Relaxed surfaces of ScTe2 (Pnma)

Miller indices refer to the conventional cell with roughly a = 25.8 Å, b = 4.1 Å, c = 7.0 Å. A slab's termination, or an adsorbate's site, needn't be the most stable one. Unless it was free, the lattice is the bulk crystal's, which may come from another functional.

A (100) slab (8 Sc and 16 Te atoms), relaxed in r2SCAN+rVV10 with the first 16 atoms held:
24
Lattice="4.2152 0 0 0 7.2553 0 0 0 40.157" pbc="T T F"
Sc 3.161 2.935 12.501
Te 3.161 5.405 13.838
Te 1.054 1.851 14.092
Sc 1.054 4.321 15.43
Te 1.054 6.788 16.904
Te 3.161 3.132 17.416
Sc 3.161 0.318 18.547
Te 3.161 4.801 19.677
Te 1.054 1.174 20.48
Sc 1.054 3.946 21.61
Te 1.054 6.76 22.741
Te 3.161 3.16 23.253
Sc 3.161 0.693 24.728
Te 3.161 5.478 26.065
Te 1.054 1.777 26.319
Sc 1.054 6.562 27.656
Te 3.161 0.182 8.358
Sc 1.054 6.063 9.737
Te 1.054 3.426 10.483
Te 3.161 0.056 11.23
Te 1.054 3.684 28.927
Te 3.161 7.053 29.674
Sc 3.161 2.435 30.42
Te 1.054 3.809 31.799
